Relaxed structures from a DFT study of the gas-phase abstraction Si(CH3)3(N(CH3)2) + CH3 → Si(CH2)(CH3)2(N(CH3)2) + CH4

They can include metastable forms and fragments. Learned potentials proposed many of the starting structures.

A free molecule (5 C, 14 H, 1 N and 1 Si atoms, doublet), relaxed in ωB97X-D3(BJ):
21
pbc="F F F"
C -1.267 0.411 -1.696
H -0.91 0.197 -2.711
H -2.359 0.391 -1.598
Si -0.125 0.64 -0.252
C 1.444 1.454 -0.862
H 1.224 2.484 -1.184
H 1.879 0.928 -1.725
H 2.204 1.498 -0.066
C -0.983 1.717 1.013
H -1.105 2.735 0.609
H -1.988 1.345 1.267
H -0.395 1.786 1.942
N 0.297 -0.867 0.505
C -0.686 -1.57 1.308
H -1.329 -2.246 0.708
H -1.341 -0.859 1.832
H -0.186 -2.187 2.077
C 1.212 -1.776 -0.16
H 1.746 -2.397 0.582
H 1.969 -1.218 -0.729
H 0.699 -2.466 -0.861
